Relaxed structures from a DFT study of the reaction N-H* + Hf(NMe2)4 → N-Hf(NMe2)3* + HNMe2 (first ligand exchange) on TiN(111), with a full layer of NH in the places of the next N

They can include metastable forms and reference structures, such as a clean host or a free molecule. Learned potentials proposed many of the starting structures, and made any amorphous part.

A slab (C6H29HfN51O12Ti48), relaxed in r2SCAN+rVV10 with the first 48 atoms held:
147
Lattice="10.3475 0 0 -5.1737 8.9612 0 0 0 30" pbc="T T F"
O 1.725 0 6
O 6.898 0 6
O -0.862 1.494 6
O 4.311 1.494 6
O 1.725 2.987 6
O 6.898 2.987 6
O -0.862 4.481 6
O 4.311 4.481 6
O -3.449 5.974 6
O 1.725 5.974 6
O -0.862 7.468 6
O 4.312 7.468 6
Ti 3.449 0 6.95
Ti 8.623 0 6.95
Ti 0.862 1.494 6.95
Ti 6.036 1.494 6.95
Ti -1.725 2.987 6.95
Ti 3.449 2.987 6.95
Ti 0.862 4.481 6.95
Ti 6.036 4.481 6.95
Ti -1.725 5.974 6.95
Ti 3.449 5.974 6.95
Ti -4.311 7.468 6.95
Ti 0.862 7.468 6.95
N 0 0 8.169
N 5.174 0 8.169
N 2.587 1.494 8.169
N 7.761 1.494 8.169
N 0 2.987 8.169
N 5.174 2.987 8.169
N -2.587 4.481 8.169
N 2.587 4.481 8.169
N 0 5.974 8.169
N 5.174 5.974 8.169
N -2.587 7.468 8.169
N 2.587 7.468 8.169
Ti 1.725 0 9.389
Ti 6.898 0 9.389
Ti -0.862 1.494 9.389
Ti 4.311 1.494 9.389
Ti 1.725 2.987 9.389
Ti 6.898 2.987 9.389
Ti -0.862 4.481 9.389
Ti 4.311 4.481 9.389
Ti -3.449 5.974 9.389
Ti 1.725 5.974 9.389
Ti -0.862 7.468 9.389
Ti 4.312 7.468 9.389
N 3.448 0.003 10.607
N 0.858 1.493 10.612
N 6.039 1.491 10.614
N 3.451 2.99 10.609
N 8.623 2.982 10.614
N 0.865 4.484 10.607
N 6.041 4.48 10.608
N -1.723 5.974 10.609
N 3.452 5.975 10.61
N 0.861 7.47 10.613
N 6.032 7.469 10.612
N 3.446 8.959 10.615
Ti 5.161 0.008 11.837
Ti 10.339 0.005 11.836
Ti 2.587 1.499 11.83
Ti 7.767 1.491 11.844
Ti 0.005 2.998 11.826
Ti 5.182 2.987 11.823
Ti -2.585 4.479 11.834
Ti 2.581 4.482 11.832
Ti 0.001 5.969 11.829
Ti 5.187 5.966 11.835
Ti -2.586 7.469 11.819
Ti 2.586 7.46 11.847
N 1.729 0.001 13.042
N 1.719 2.989 13.043
N -0.86 4.473 13.047
N 4.311 4.492 13.042
N -3.441 5.974 13.049
N -0.855 7.47 13.04
N 4.31 1.503 13.051
N 9.476 1.481 13.062
N 6.898 2.987 13.057
N 1.719 5.966 13.054
N 4.308 7.473 13.056
N 1.729 8.959 13.059
Ti 3.462 2.989 14.232
Ti -1.732 5.986 14.237
Ti 3.449 0.008 14.294
Ti 0.858 1.511 14.279
Ti 6.026 1.492 14.298
Ti -1.717 2.986 14.296
Ti 0.862 4.475 14.266
Ti 6.045 4.482 14.295
Ti 3.455 5.999 14.293
Ti 0.874 7.48 14.281
Ti 6.034 7.461 14.277
Ti 3.411 8.9 14.388
N 0.017 0.006 15.335
N 5.158 0.014 15.339
N 2.583 1.511 15.337
N 5.191 5.968 15.346
N -2.585 7.473 15.336
N 7.752 1.493 15.37
N 0.001 2.989 15.353
N 5.164 3.002 15.357
N -2.568 4.491 15.358
N 2.571 4.553 15.44
N 0.048 5.975 15.439
N 2.562 7.429 15.374
H 2.844 3.975 16.234
H -0.568 5.835 16.242
H 0.136 0.049 16.339
H 2.618 1.464 16.35
H -2.644 7.482 16.348
H 0.138 8.751 16.326
H 7.738 1.513 16.386
H 5.181 2.966 16.372
H 0.072 3.137 16.357
H 7.727 4.481 16.373
H 5.028 5.952 16.351
Hf 1.8 6.154 17.057
H 3.974 8.31 17.413
H -1.375 6.8 17.733
H 1.291 2.296 17.842
H 2.861 3.129 17.809
H 5.416 7.398 17.912
H -1.312 8.559 17.91
N 0.57 7.577 18.023
N 1.197 4.412 18.117
N 3.543 6.418 18.184
C 4.358 7.611 18.155
C 1.866 3.14 18.268
C -0.856 7.61 18.251
H 5.894 0.685 18.454
H -0.716 3.572 18.525
H 2.237 8.744 18.586
C 1.165 8.68 18.757
C -0.025 4.354 18.896
H -0.556 5.301 18.883
H 5.054 5.188 19.029
H 4.364 8.114 19.137
C 4.033 5.553 19.24
H 2.021 2.895 19.332
H -1.1 7.516 19.322
H 3.384 4.695 19.383
H 1.005 8.587 19.843
H 0.177 4.109 19.951
H 4.089 6.092 20.199

A slab (C6H29HfN51O12Ti48), relaxed in r2SCAN+rVV10 with the first 48 atoms held:
147
Lattice="10.3475 0 0 -5.1737 8.9612 0 0 0 30" pbc="T T F"
O 1.725 0 6
O 6.898 0 6
O -0.862 1.494 6
O 4.312 1.494 6
O 1.725 2.987 6
O 6.898 2.987 6
O -0.862 4.481 6
O 4.312 4.481 6
O -3.449 5.974 6
O 1.725 5.974 6
O -0.862 7.468 6
O 4.312 7.468 6
Ti 3.449 0 6.95
Ti 8.623 0 6.95
Ti 0.862 1.494 6.95
Ti 6.036 1.494 6.95
Ti -1.725 2.987 6.95
Ti 3.449 2.987 6.95
Ti 0.862 4.481 6.95
Ti 6.036 4.481 6.95
Ti -1.725 5.974 6.95
Ti 3.449 5.974 6.95
Ti -4.312 7.468 6.95
Ti 0.862 7.468 6.95
N 0 0 8.17
N 5.174 0 8.17
N 2.587 1.494 8.17
N 7.761 1.494 8.17
N 0 2.987 8.17
N 5.174 2.987 8.17
N -2.587 4.481 8.17
N 2.587 4.481 8.17
N 0 5.974 8.17
N 5.174 5.974 8.17
N -2.587 7.468 8.17
N 2.587 7.468 8.17
Ti 1.725 0 9.389
Ti 6.898 0 9.389
Ti -0.862 1.494 9.389
Ti 4.312 1.494 9.389
Ti 1.725 2.987 9.389
Ti 6.898 2.987 9.389
Ti -0.862 4.481 9.389
Ti 4.312 4.481 9.389
Ti -3.449 5.974 9.389
Ti 1.725 5.974 9.389
Ti -0.862 7.468 9.389
Ti 4.312 7.468 9.389
N 8.626 0.001 10.612
N 0.868 1.494 10.608
N 6.037 1.49 10.608
N -1.725 2.986 10.609
N 3.45 2.991 10.614
N 0.865 4.484 10.611
N 6.032 4.482 10.615
N -1.728 5.972 10.607
N 3.449 5.977 10.612
N -4.313 7.468 10.612
N 0.861 7.466 10.613
N -1.723 8.96 10.611
Ti 0.016 0.009 11.833
Ti 5.178 0.01 11.84
Ti 2.592 1.493 11.837
Ti 7.753 1.496 11.831
Ti 0.002 2.986 11.819
Ti 5.179 2.976 11.831
Ti -2.586 4.481 11.831
Ti 2.594 4.49 11.835
Ti -0.017 5.967 11.832
Ti 5.167 5.975 11.836
Ti -2.588 7.459 11.828
Ti 2.583 7.472 11.839
N 9.484 1.487 13.038
N 1.723 2.985 13.045
N 6.889 2.983 13.048
N -0.854 7.463 13.045
N 6.893 0.01 13.056
N 4.318 1.499 13.057
N -0.867 4.473 13.052
N 4.304 4.496 13.056
N -3.446 5.979 13.053
N 1.73 5.97 13.05
N 4.311 7.464 13.054
N -3.439 8.958 13.053
Ti -1.718 2.989 14.239
Ti -1.729 8.956 14.243
Ti 0.86 1.49 14.292
Ti 6.028 1.498 14.298
Ti 3.462 2.983 14.286
Ti 0.855 4.479 14.281
Ti 6.04 4.487 14.27
Ti -1.718 5.971 14.307
Ti 0.881 7.444 14.269
Ti -4.307 7.487 14.301
Ti 3.451 8.945 14.267
Ti 3.421 6.031 14.383
N 0.016 0.011 15.339
N 2.597 1.491 15.343
N -0.005 2.977 15.346
N 5.184 3.002 15.343
N 2.586 4.467 15.341
N -0.009 5.959 15.345
N 7.741 1.44 15.436
N 7.757 4.462 15.353
N 5.181 5.978 15.362
N -2.569 7.47 15.364
N 2.573 7.491 15.355
N 0.076 8.93 15.47
H 10.054 0.022 16.319
H 2.458 1.458 16.348
H 7.946 1.985 16.274
H 2.547 4.39 16.349
H 0.138 6.132 16.342
H -0.552 8.883 16.275
H -0.014 3.014 16.36
H 5.264 3.05 16.352
H -2.566 4.503 16.368
H 5.227 5.989 16.376
H -2.612 7.47 16.379
Hf 1.859 8.702 17.043
H 4.224 1.669 17.197
H 2.745 5.757 17.661
N 8.898 0.078 17.979
H 0.062 1.57 18.034
H 1.216 4.911 17.977
H 8.737 2.181 18.088
N 1.136 7.032 18.082
C 4.631 1.693 18.206
H 4.228 7.01 18.2
N 5.912 1.04 18.274
C 1.836 5.781 18.264
H 5.61 8.112 18.277
C 9.391 1.366 18.414
H 4.68 2.753 18.521
H -0.753 6.183 18.531
C 4.545 7.993 18.55
H -0.637 7.943 18.751
H 3.894 1.22 18.883
C -0.089 7.006 18.856
H 2.123 5.626 19.317
H 9.451 1.432 19.513
C 6.351 1.064 19.664
H 4.5 7.983 19.652
H 7.274 0.5 19.801
H 0.103 6.843 19.928
H 6.521 2.093 20.018
H 5.589 0.621 20.326

A slab (C6H29HfN51O12Ti48), relaxed in r2SCAN+rVV10 with the first 48 atoms held:
147
Lattice="10.3475 0 0 -5.1737 8.9612 0 0 0 30" pbc="T T F"
O 1.725 0 6
O 6.898 0 6
O -0.862 1.494 6
O 4.311 1.494 6
O 1.725 2.987 6
O 6.898 2.987 6
O -0.862 4.481 6
O 4.311 4.481 6
O -3.449 5.974 6
O 1.725 5.974 6
O -0.862 7.468 6
O 4.312 7.468 6
Ti 3.449 0 6.95
Ti 8.623 0 6.95
Ti 0.862 1.494 6.95
Ti 6.036 1.494 6.95
Ti -1.725 2.987 6.95
Ti 3.449 2.987 6.95
Ti 0.862 4.481 6.95
Ti 6.036 4.481 6.95
Ti -1.725 5.974 6.95
Ti 3.449 5.974 6.95
Ti -4.311 7.468 6.95
Ti 0.862 7.468 6.95
N 0 0 8.169
N 5.174 0 8.169
N 2.587 1.494 8.169
N 7.761 1.494 8.169
N 0 2.987 8.169
N 5.174 2.987 8.169
N -2.587 4.481 8.169
N 2.587 4.481 8.169
N 0 5.974 8.169
N 5.174 5.974 8.169
N -2.587 7.468 8.169
N 2.587 7.468 8.169
Ti 1.725 0 9.389
Ti 6.898 0 9.389
Ti -0.862 1.494 9.389
Ti 4.311 1.494 9.389
Ti 1.725 2.987 9.389
Ti 6.898 2.987 9.389
Ti -0.862 4.481 9.389
Ti 4.311 4.481 9.389
Ti -3.449 5.974 9.389
Ti 1.725 5.974 9.389
Ti -0.862 7.468 9.389
Ti 4.312 7.468 9.389
N 3.449 0.009 10.61
N 0.862 1.493 10.609
N 6.034 1.495 10.608
N 3.45 2.997 10.613
N 8.624 2.98 10.608
N 0.861 4.48 10.613
N 6.039 4.481 10.611
N -1.729 5.976 10.609
N 3.449 5.973 10.613
N -4.308 7.468 10.612
N 0.86 7.469 10.612
N 3.452 8.951 10.613
Ti 0.007 0.002 11.83
Ti 5.168 0.014 11.847
Ti 2.588 1.514 11.822
Ti 7.762 1.476 11.816
Ti -0.005 2.974 11.848
Ti 5.177 2.985 11.827
Ti -2.574 4.471 11.82
Ti 2.574 4.495 11.847
Ti -0.006 5.975 11.826
Ti 5.182 5.975 11.835
Ti -2.576 7.48 11.826
Ti 2.574 7.454 11.842
N 6.893 0.002 13.045
N 6.893 2.994 13.043
N -0.859 4.477 13.041
N 4.311 4.484 13.048
N -3.436 5.977 13.036
N -0.859 7.473 13.044
N 4.314 7.462 13.049
N 4.304 1.5 13.056
N 9.48 1.486 13.054
N 1.719 2.984 13.051
N 1.742 5.974 13.082
N -3.454 8.954 13.052
Ti 8.625 0.016 14.235
Ti 3.455 2.973 14.24
Ti -1.738 5.974 14.224
Ti 3.455 0 14.299
Ti 0.86 1.506 14.308
Ti 6.034 1.485 14.297
Ti -1.722 2.988 14.286
Ti 0.847 4.464 14.251
Ti 6.01 4.515 14.334
Ti 0.847 7.483 14.253
Ti 3.524 5.975 14.363
Ti 6.01 7.433 14.359
N 5.173 0.009 15.349
N -0.007 2.981 15.349
N 5.171 2.986 15.349
N -2.575 4.482 15.338
N 5.186 5.976 15.266
N 10.337 0.003 15.358
N 2.583 1.509 15.363
N 7.757 1.482 15.351
N 0.028 5.979 15.432
N 2.552 7.421 15.447
N -2.569 7.464 15.355
N 2.552 4.525 15.472
H -0.667 5.954 16.184
H 2.855 7.993 16.238
H 0.086 3.198 16.342
H 2.838 3.932 16.257
H 7.694 4.468 16.349
H 0.153 8.769 16.339
H -0.008 0.027 16.374
H 2.608 1.458 16.378
H 7.798 1.531 16.364
H 5.177 2.926 16.363
H -2.619 7.461 16.369
H 4.833 4.913 17.119
Hf 1.637 5.958 17.083
H -1.468 5.228 17.851
H -1.377 3.467 17.992
H 6.675 0.774 18.098
N 0.497 4.474 18.061
N 0.924 7.69 18.051
C 4.572 5.027 18.168
H -1.111 7.173 18.231
H 2.842 8.563 18.183
H 0.745 2.383 18.337
C -0.92 4.415 18.335
N 3.284 5.66 18.312
H -0.796 8.909 18.312
C 1.808 8.748 18.491
H 2.216 3.358 18.561
H 5.371 5.625 18.637
C -0.398 7.916 18.592
C 1.135 3.346 18.717
H 4.596 4.039 18.67
H -1.13 4.491 19.414
H 1.82 8.84 19.589
C 3.038 5.907 19.727
H -0.409 7.874 19.694
H 0.955 3.345 19.804
H 2.045 6.329 19.892
H 3.782 6.601 20.146
H 3.107 4.974 20.309
